Relaxed point defects in HfO2 (Pca21)

Each is one defect in a periodic cell, named by the atoms that it adds and removes. Nearby atoms may have rearranged, and its site needn't be the most stable one. Unless it was free, the lattice is the bulk crystal's, which may come from another functional.

One interstitial He atom (HeHf16O32), relaxed in r2SCAN with the lattice free:
49
Lattice="5.2516 5.0401 5.0733 -5.2593 5.0527 5.0687 -0.0033 10.0901 20.2868" pbc="T T T"
O -0.702 2.846 4.314
Hf -2.419 3.851 5.114
O 1.486 4.87 6.364
O -1.09 5.152 6.402
O 4.076 5.236 6.351
Hf 2.467 6.247 7.625
Hf -2.769 6.225 7.651
O -1.421 5.238 8.91
O -3.323 7.232 9.401
O 1.93 7.257 9.44
O -0.69 7.933 9.413
Hf -2.448 8.923 10.146
Hf 0.158 6.255 10.166
O 1.434 9.885 11.445
O -1.881 7.899 11.913
O 0.722 7.225 11.978
O 3.363 7.885 11.977
Hf -0.163 8.907 12.688
Hf 5.157 8.86 12.744
O -1.43 10.27 13.946
O 1.205 9.9 13.963
O -4.065 9.998 13.963
O -0.741 7.886 14.51
Hf -2.47 8.953 15.211
Hf 0.166 11.271 15.206
O 1.419 9.904 16.498
O -1.205 10.292 16.483
O 4.052 10.277 16.502
O 0.722 12.284 16.937
Hf 2.456 11.28 17.741
Hf -0.158 8.928 17.755
Hf -2.792 11.274 17.762
O -1.41 10.294 19.028
O 1.774 12.477 19.34
O -3.345 12.279 19.567
O -0.75 12.951 19.585
Hf 0.158 11.278 20.295
Hf -2.468 13.966 20.3
O 1.416 14.958 21.564
O 0.75 12.29 22.06
O -1.905 12.966 22.098
O 3.348 12.973 22.126
Hf -0.163 13.963 22.822
O 1.213 14.937 24.109
O -4.034 15.01 24.113
O -1.422 15.336 24.114
Hf 0.195 16.303 25.383
He -2.453 16.455 25.739
O 0.723 17.338 27.173

One interstitial Co atom (CoHf24O48, net moment 1 μB), relaxed in r2SCAN with the lattice free:
73
Lattice="-10.5444 -5.0483 0.0268 -5.2648 -10.0849 -5.0544 -5.2854 -10.096 5.0978" pbc="T T T"
Co -12.6 -13.594 -4.826
O -11.702 -15.006 -3.765
O -9.133 -10.293 -3.771
O -6.513 -9.89 -3.781
O -14.509 -15.51 -3.679
O -9.804 -12.96 -3.213
O -12.484 -12.287 -3.222
O -7.206 -12.277 -3.238
O -4.602 -7.941 -3.2
Hf -16.021 -16.355 -2.473
Hf -10.711 -16.362 -2.453
Hf -13.425 -14.032 -2.461
Hf -8.062 -13.951 -2.491
Hf -10.716 -11.27 -2.512
Hf -8.088 -8.919 -2.496
O -4.019 -5.277 -1.259
O -17.22 -19.981 -1.223
O -14.629 -15.356 -1.192
O -9.354 -15.279 -1.233
O -11.982 -14.979 -1.222
O -9.335 -10.301 -1.235
O -11.952 -9.914 -1.243
O -6.71 -9.922 -1.24
O -19.254 -22.9 -0.823
O -13.892 -18.034 -0.655
O -13.91 -12.979 -0.659
O -8.612 -12.977 -0.658
O -11.25 -12.283 -0.71
O -8.634 -7.928 -0.675
O -11.239 -7.226 -0.668
O -6.011 -7.234 -0.703
O -3.294 -2.866 -0.724
O -16.536 -17.335 -0.635
O -11.261 -17.342 -0.647
Hf -12.996 -21.33 0.049
Hf -10.404 -13.957 0.046
Hf -12.993 -11.298 0.029
Hf -7.746 -11.28 0.042
Hf -10.377 -8.93 0.046
Hf -5.135 -8.927 0.013
Hf -4.936 -3.891 0.046
Hf -18.316 -21.228 0.058
Hf -15.63 -19.009 0.056
Hf -10.321 -19.03 0.091
Hf -13.015 -16.345 0.051
Hf -7.765 -6.227 0.066
O -17.056 -19.98 1.32
O -14.422 -15.358 1.312
O -9.156 -15.331 1.313
O -11.777 -14.969 1.306
O -9.13 -10.317 1.303
O -11.758 -9.936 1.301
O -6.499 -9.916 1.297
O -3.8 -5.259 1.306
O -12.453 -12.317 1.822
O -4.585 -7.928 1.796
O -15.127 -18.024 1.879
O -12.505 -17.318 1.88
O -9.841 -12.976 1.863
O -7.21 -12.272 1.869
O -9.878 -7.998 1.903
O -7.214 -7.254 1.874
Hf -13.385 -13.989 2.513
Hf -16 -16.327 2.604
Hf -10.753 -16.335 2.602
Hf -8.079 -13.961 2.571
Hf -10.723 -11.293 2.576
Hf -8.093 -8.944 2.572
O -11.991 -14.95 3.836
O -9.329 -10.315 3.846
O -6.691 -9.916 3.832
O -14.604 -15.322 3.853
O -11.253 -12.282 4.41

One interstitial Fe atom (FeHf24O48, net moment 2 μB), relaxed in r2SCAN with the lattice free:
73
Lattice="-10.5493 -5.0413 0.0005 -5.2718 -10.0882 -5.0674 -5.2661 -10.1007 5.0864" pbc="T T T"
O -14.402 -15.329 -3.799
O -11.712 -15.003 -3.784
O -9.106 -10.273 -3.794
O -6.472 -9.886 -3.792
O -12.336 -12.412 -3.432
O -7.175 -12.258 -3.25
O -9.794 -12.938 -3.242
O -4.556 -7.9 -3.219
Hf -15.985 -16.314 -2.527
Hf -10.676 -16.328 -2.508
Hf -13.296 -14.066 -2.505
Hf -8.058 -13.943 -2.522
Hf -10.689 -11.258 -2.512
Hf -8.079 -8.92 -2.528
Fe -13.743 -11.638 -2.32
O -17.205 -19.963 -1.257
O -14.578 -15.35 -1.255
O -9.301 -15.313 -1.265
O -9.312 -10.274 -1.26
O -6.677 -9.898 -1.261
O -4.12 -5.15 -1.272
O -11.919 -14.955 -1.233
O -11.945 -9.859 -1.249
O -19.172 -23.01 -0.723
O -13.879 -18.006 -0.693
O -16.506 -17.303 -0.704
O -11.243 -17.315 -0.692
O -13.885 -12.966 -0.669
O -8.588 -12.945 -0.719
O -11.206 -12.267 -0.703
O -8.613 -7.906 -0.72
O -11.242 -7.204 -0.714
O -6.009 -7.232 -0.696
O -3.333 -2.829 -0.71
Hf -18.229 -21.337 -0.03
Hf -12.98 -21.341 0.025
Hf -15.631 -18.993 0.028
Hf -10.346 -18.985 0.038
Hf -13.002 -16.319 0.016
Hf -10.337 -13.958 0.027
Hf -7.717 -11.259 0.011
Hf -10.359 -8.892 0.006
Hf -5.09 -8.923 0.005
Hf -7.75 -6.233 0.038
Hf -5.112 -3.832 0.036
Hf -12.948 -11.252 0.081
O -16.996 -20.025 1.29
O -14.398 -15.331 1.282
O -9.064 -15.281 1.26
O -11.778 -14.911 1.291
O -9.094 -10.264 1.273
O -11.722 -9.887 1.288
O -6.469 -9.891 1.282
O -3.823 -5.218 1.278
O -12.507 -17.336 1.805
O -9.797 -12.928 1.808
O -7.167 -12.254 1.816
O -9.82 -7.903 1.823
O -4.554 -7.917 1.815
O -15.111 -18.013 1.851
O -12.439 -12.267 1.865
O -7.2 -7.219 1.857
Hf -10.673 -11.255 2.546
Hf -15.967 -16.298 2.556
Hf -10.854 -16.298 2.608
Hf -13.359 -13.949 2.555
Hf -8.056 -13.895 2.577
Hf -8.062 -8.913 2.558
O -14.608 -15.311 3.827
O -9.31 -10.271 3.822
O -6.678 -9.898 3.818
O -12.023 -14.936 3.866
O -11.214 -12.265 4.315
